Relaxed crystal structures

HgIn4Te3 (P2/c), relaxed in r2SCAN+rVV10:
{"group": "P2/c", "cell": {"a": 7.596, "b": 8.728, "c": 7.469, "beta": 109.14}, "sites": [["Hg", "2e", 0, 0.1294, 0.25], ["In", "4g", 0.2427, 0.1171, 0.9996], ["In", "4g", 0.2439, 0.3726, 0.4943], ["Te", "2e", 0, 0.6278, 0.25], ["Te", "2f", 0.5, 0.374, 0.25], ["Te", "2f", 0.5, 0.8676, 0.25]]}

HgIn4Te3 (C2/m), relaxed in r2SCAN+rVV10:
{"group": "C2/m", "cell": {"a": 30.383, "b": 4.354, "c": 9.344, "beta": 118.16}, "sites": [["Hg", "4i", 0.0313, 0, 0.2503], ["In", "4i", 0.0564, 0, 0.7341], ["In", "4i", 0.1249, 0, 0.2784], ["In", "4i", 0.6894, 0, 0.7938], ["In", "4i", 0.7323, 0, 0.2013], ["Te", "4i", 0.1523, 0, 0.0231], ["Te", "4i", 0.5765, 0, 0.5705], ["Te", "4i", 0.6901, 0, 0.453]]}

HgIn4Te3 (P2/c), relaxed in r2SCAN:
{"group": "P2/c", "cell": {"a": 7.644, "b": 8.821, "c": 7.565, "beta": 109.39}, "sites": [["Hg", "2e", 0, 0.1293, 0.25], ["In", "4g", 0.2434, 0.1201, 0.9993], ["In", "4g", 0.2466, 0.3735, 0.4974], ["Te", "2e", 0, 0.6252, 0.25], ["Te", "2f", 0.5, 0.3746, 0.25], ["Te", "2f", 0.5, 0.87, 0.25]]}

HgIn4Te3 (C2/m), relaxed in r2SCAN:
{"group": "C2/m", "cell": {"a": 30.635, "b": 4.43, "c": 9.587, "beta": 118.41}, "sites": [["Hg", "4i", 0.0351, 0, 0.2713], ["In", "4i", 0.0572, 0, 0.7465], ["In", "4i", 0.1292, 0, 0.3073], ["In", "4i", 0.6884, 0, 0.7673], ["In", "4i", 0.7267, 0, 0.131], ["Te", "4i", 0.1498, 0, 0.0422], ["Te", "4i", 0.5769, 0, 0.5886], ["Te", "4i", 0.6934, 0, 0.4684]]}

Na2ZnSiTe4 (I-42m), relaxed in r2SCAN+rVV10:
{"group": "I-42m", "cell": {"a": 8.121, "c": 6.765}, "sites": [["Na", "4c", 0, 0.5, 0], ["Zn", "2a", 0, 0, 0], ["Si", "2b", 0, 0, 0.5], ["Te", "8i", 0.1725, 0.1725, 0.2662]]}

AgIn2AsTe2 (Cc), relaxed in r2SCAN+rVV10:
{"group": "Cc", "cell": {"a": 7.733, "b": 13.518, "c": 7.744, "beta": 110.17}, "sites": [["Ag", "4a", 0, 0.0955, 0], ["In", "4a", 0.0162, 0.4034, 0.0178], ["In", "4a", 0.5253, 0.2518, -0.0134], ["Te", "4a", 0.3972, 0.4188, 0.1235], ["As", "4a", 0.3875, 0.2531, 0.6253], ["Te", "4a", 0.385, 0.0835, 0.1255]]}
